Relaxed structures from a DFT study of Ti at the Σ5 (001) twist grain boundary in bcc Mo

They can include metastable forms and reference structures, such as a clean host or a free molecule. Learned potentials proposed many of the starting structures, and made any amorphous part.

A slab (Mo163Ti), relaxed in r2SCAN with the first 32 atoms held:
164
Lattice="9.9636 0 0 0 9.9636 0 0 0 38.3" pbc="T T F"
Mo 6.091 0.108 15.738
Mo 8.925 0.887 15.743
Mo 5.013 2.987 15.703
Mo 1.109 5.09 15.738
Mo 3.943 5.869 15.743
Mo 0.031 7.969 15.703
Mo 1.841 2.189 15.95
Mo 8.189 3.787 15.952
Mo 6.823 7.171 15.95
Mo 3.207 8.769 15.952
Mo 3.747 1.057 17.239
Mo 6.282 4.921 17.241
Mo 8.729 6.039 17.239
Mo 1.3 9.903 17.241
Mo 6.525 2.136 17.725
Mo 3.495 3.86 17.706
Mo 1.543 7.118 17.725
Mo 8.477 8.842 17.706
Mo 9.441 1.721 18.032
Mo 0.591 4.265 18.031
Mo 4.458 6.703 18.032
Mo 5.572 9.247 18.031
Mo 1.653 2.368 19.405
Mo 8.374 3.621 19.4
Mo 6.635 7.35 19.405
Mo 3.392 8.603 19.4
Mo 7.506 0.505 19.589
Mo 4.61 1.551 19.585
Mo 5.417 4.436 19.588
Mo 2.524 5.487 19.589
Mo 9.592 6.533 19.585
Mo 0.435 9.418 19.588
Mo 8.78 1.11 6.5
Mo 2.246 1.885 6.504
Mo 4.793 3.099 6.502
Mo 8.228 3.881 6.504
Mo 0.807 5.091 6.501
Mo 4.243 5.867 6.501
Mo 6.786 7.078 6.505
Mo 0.257 7.859 6.502
Mo 2.804 9.075 6.504
Mo 6.234 9.849 6.5
Mo 1.018 0.008 7.944
Mo 4.032 0.987 7.944
Mo 6.994 1.999 7.941
Mo 0.048 2.98 7.94
Mo 3.009 3.991 7.943
Mo 6.026 4.974 7.946
Mo 8.988 5.984 7.946
Mo 2.041 6.968 7.943
Mo 5.002 7.979 7.94
Mo 8.02 8.959 7.941
Mo 6.014 0.001 9.538
Mo 8.999 0.994 9.538
Mo 2.029 1.992 9.55
Mo 5.012 2.988 9.534
Mo 8.007 3.983 9.549
Mo 1.026 4.986 9.538
Mo 4.024 5.973 9.538
Mo 7.006 6.976 9.549
Mo 0.038 7.971 9.534
Mo 3.021 8.967 9.55
Mo 4.016 0.996 11.111
Mo 7.005 1.994 11.098
Mo 0.035 2.988 11.098
Mo 3.024 3.982 11.099
Mo 6.018 4.98 11.109
Mo 8.996 5.979 11.109
Mo 2.026 6.977 11.099
Mo 5.015 7.97 11.098
Mo 8.008 8.964 11.098
Mo 1.034 9.962 11.111
Mo 6.013 0.007 12.674
Mo 9 0.988 12.675
Mo 2.018 1.996 12.721
Mo 5.014 2.99 12.665
Mo 8.017 3.981 12.721
Mo 1.026 4.992 12.673
Mo 4.023 5.967 12.674
Mo 6.997 6.978 12.721
Mo 0.035 7.969 12.665
Mo 3.032 8.962 12.721
Mo 7.006 2.013 14.229
Mo 0.034 2.987 14.222
Mo 3.026 3.965 14.23
Mo 2.024 6.994 14.23
Mo 5.016 7.972 14.222
Mo 8.007 8.947 14.229
Mo 1.073 0.006 14.261
Mo 3.977 0.988 14.26
Mo 6.051 4.99 14.26
Mo 8.961 5.968 14.259
Mo 2.523 0.504 21.054
Mo 9.501 1.538 21.056
Mo 6.526 2.494 21.067
Mo 3.499 3.497 21.068
Mo 0.528 4.457 21.055
Mo 7.503 5.486 21.055
Mo 4.519 6.519 21.056
Mo 1.544 7.476 21.069
Mo 8.481 8.479 21.065
Mo 5.511 9.437 21.057
Mo 1.527 2.489 22.62
Mo 8.499 3.504 22.621
Mo 6.509 7.472 22.619
Mo 3.516 8.486 22.622
Mo 7.504 0.506 22.658
Mo 4.517 1.504 22.658
Mo 5.509 4.493 22.656
Mo 2.522 5.487 22.657
Mo 9.499 6.485 22.659
Mo 0.526 9.474 22.656
Mo 2.522 0.506 24.199
Mo 9.496 1.508 24.203
Mo 6.51 2.5 24.198
Mo 3.514 3.494 24.209
Mo 0.529 4.492 24.197
Mo 7.502 5.484 24.201
Mo 4.514 6.49 24.197
Mo 1.528 7.484 24.201
Mo 8.498 8.475 24.202
Mo 5.514 9.474 24.197
Mo 7.503 0.515 25.801
Mo 4.52 1.504 25.802
Mo 1.526 2.496 25.778
Mo 8.501 3.494 25.79
Mo 5.518 4.491 25.796
Mo 2.521 5.488 25.802
Mo 9.505 6.485 25.803
Mo 6.509 7.486 25.78
Mo 3.511 8.479 25.796
Mo 0.528 9.473 25.793
Mo 2.521 0.499 27.344
Mo 6.507 2.502 27.319
Mo 0.531 4.509 27.34
Mo 7.505 5.468 27.348
Mo 4.5 6.487 27.342
Mo 1.522 7.496 27.324
Mo 8.511 8.474 27.34
Mo 5.516 9.485 27.339
Mo 9.487 1.506 27.374
Mo 3.516 3.49 27.351
Mo 1.519 2.495 28.901
Mo 6.507 7.479 28.895
Mo 7.489 0.514 28.974
Mo 4.527 1.523 28.982
Mo 8.489 3.484 28.97
Mo 5.524 4.49 28.976
Mo 2.502 5.505 28.979
Mo 9.508 6.5 28.988
Mo 3.517 8.461 28.985
Mo 0.554 9.451 28.964
Mo 6.513 2.515 30.312
Mo 1.526 7.494 30.321
Mo 2.506 0.666 30.416
Mo 3.41 3.512 30.433
Mo 0.548 4.338 30.415
Mo 7.509 5.614 30.419
Mo 4.643 6.479 30.421
Mo 8.381 8.476 30.407
Mo 5.516 9.348 30.415
Ti 9.583 1.487 30.566
Mo 1.647 2.566 31.822
Mo 6.521 7.477 31.801

A slab (Mo163Ti), relaxed in r2SCAN with the first 32 atoms held:
164
Lattice="9.9636 0 0 0 9.9636 0 0 0 38.3" pbc="T T F"
Mo 6.091 0.108 15.738
Mo 8.925 0.887 15.743
Mo 5.013 2.987 15.703
Mo 1.109 5.09 15.738
Mo 3.943 5.869 15.743
Mo 0.031 7.969 15.703
Mo 1.841 2.189 15.95
Mo 8.189 3.787 15.952
Mo 6.823 7.171 15.95
Mo 3.207 8.769 15.952
Mo 3.747 1.057 17.239
Mo 6.282 4.921 17.241
Mo 8.729 6.039 17.239
Mo 1.3 9.903 17.241
Mo 6.525 2.136 17.725
Mo 3.495 3.86 17.706
Mo 1.543 7.118 17.725
Mo 8.477 8.842 17.706
Mo 9.441 1.721 18.032
Mo 0.591 4.265 18.031
Mo 4.458 6.703 18.032
Mo 5.572 9.247 18.031
Mo 1.653 2.368 19.405
Mo 8.374 3.621 19.4
Mo 6.635 7.35 19.405
Mo 3.392 8.603 19.4
Mo 7.506 0.505 19.589
Mo 4.61 1.551 19.585
Mo 5.417 4.436 19.588
Mo 2.524 5.487 19.589
Mo 9.592 6.533 19.585
Mo 0.435 9.418 19.588
Ti 9.123 0.943 6.405
Mo 5.786 0.121 6.509
Mo 1.838 2.072 6.541
Mo 5.259 2.879 6.5
Mo 7.759 4.072 6.509
Mo 1.266 4.89 6.503
Mo 3.81 6.108 6.496
Mo 7.201 6.829 6.51
Mo 9.805 8.058 6.534
Mo 3.258 8.862 6.497
Mo 4.009 1.004 7.948
Mo 0.036 2.991 7.946
Mo 3.047 3.977 7.941
Mo 9.019 5.963 7.94
Mo 2.012 6.969 7.943
Mo 5.028 7.964 7.945
Mo 8 8.962 7.946
Mo 1.039 9.953 7.944
Mo 7.032 1.98 7.974
Mo 5.999 4.998 7.955
Mo 9.008 0.986 9.519
Mo 5.03 2.984 9.533
Mo 1.033 4.968 9.535
Mo 4.012 5.979 9.537
Mo 7.021 6.982 9.548
Mo 0.032 7.968 9.541
Mo 3.009 8.971 9.533
Mo 6.003 9.961 9.544
Mo 2.023 1.991 9.558
Mo 8.007 3.988 9.555
Mo 4.014 0.994 11.11
Mo 7.009 1.992 11.112
Mo 0.035 2.986 11.105
Mo 3.024 3.98 11.099
Mo 6.018 4.975 11.117
Mo 9 5.978 11.109
Mo 2.026 6.98 11.101
Mo 5.025 7.967 11.103
Mo 8.011 8.963 11.105
Mo 1.034 9.962 11.117
Mo 6.006 0.01 12.674
Mo 9.004 0.985 12.672
Mo 2.016 1.995 12.722
Mo 5.019 2.987 12.664
Mo 8.013 3.982 12.722
Mo 1.031 4.986 12.671
Mo 4.019 5.969 12.675
Mo 7 6.98 12.718
Mo 0.03 7.969 12.666
Mo 3.031 8.962 12.712
Mo 7.006 2.013 14.234
Mo 0.035 2.989 14.225
Mo 3.024 3.966 14.231
Mo 2.027 6.995 14.232
Mo 5.016 7.967 14.226
Mo 8.007 8.946 14.232
Mo 1.071 0.008 14.262
Mo 3.979 0.984 14.261
Mo 6.055 4.987 14.264
Mo 8.959 5.969 14.262
Mo 2.522 0.504 21.051
Mo 9.501 1.537 21.055
Mo 6.526 2.494 21.067
Mo 3.5 3.496 21.064
Mo 0.528 4.455 21.055
Mo 7.504 5.486 21.052
Mo 4.519 6.518 21.055
Mo 1.545 7.475 21.066
Mo 8.481 8.478 21.064
Mo 5.51 9.436 21.055
Mo 1.528 2.488 22.621
Mo 8.499 3.503 22.622
Mo 6.51 7.47 22.621
Mo 3.518 8.485 22.622
Mo 7.503 0.505 22.658
Mo 4.517 1.502 22.659
Mo 5.509 4.49 22.658
Mo 2.522 5.487 22.658
Mo 9.499 6.484 22.658
Mo 0.527 9.472 22.658
Mo 2.521 0.503 24.197
Mo 9.496 1.506 24.197
Mo 6.511 2.498 24.196
Mo 3.518 3.491 24.203
Mo 0.531 4.49 24.197
Mo 7.503 5.484 24.197
Mo 4.515 6.488 24.197
Mo 1.53 7.48 24.196
Mo 8.499 8.473 24.203
Mo 5.513 9.472 24.196
Mo 7.502 0.508 25.804
Mo 4.522 1.503 25.803
Mo 1.528 2.497 25.782
Mo 8.497 3.492 25.796
Mo 5.511 4.489 25.803
Mo 2.52 5.49 25.804
Mo 9.504 6.485 25.803
Mo 6.51 7.479 25.782
Mo 3.515 8.474 25.796
Mo 0.53 9.47 25.803
Mo 2.522 0.495 27.345
Mo 9.487 1.502 27.342
Mo 6.509 2.498 27.318
Mo 3.529 3.493 27.345
Mo 0.53 4.501 27.341
Mo 7.503 5.477 27.345
Mo 4.505 6.484 27.342
Mo 1.527 7.479 27.318
Mo 8.511 8.475 27.345
Mo 5.512 9.483 27.341
Mo 1.526 2.497 28.899
Mo 6.508 7.478 28.899
Mo 7.484 0.514 28.982
Mo 4.525 1.522 28.984
Mo 8.492 3.476 28.983
Mo 5.531 4.482 28.982
Mo 2.502 5.496 28.982
Mo 9.507 6.504 28.984
Mo 3.511 8.457 28.983
Mo 0.549 9.463 28.982
Mo 6.509 2.5 30.324
Mo 1.528 7.482 30.324
Mo 2.534 0.635 30.422
Mo 9.627 1.488 30.421
Mo 3.389 3.509 30.424
Mo 0.514 4.362 30.42
Mo 7.516 5.617 30.422
Mo 4.645 6.47 30.421
Mo 8.37 8.491 30.424
Mo 5.496 9.343 30.42
Mo 1.526 2.501 31.806
Mo 6.508 7.482 31.806
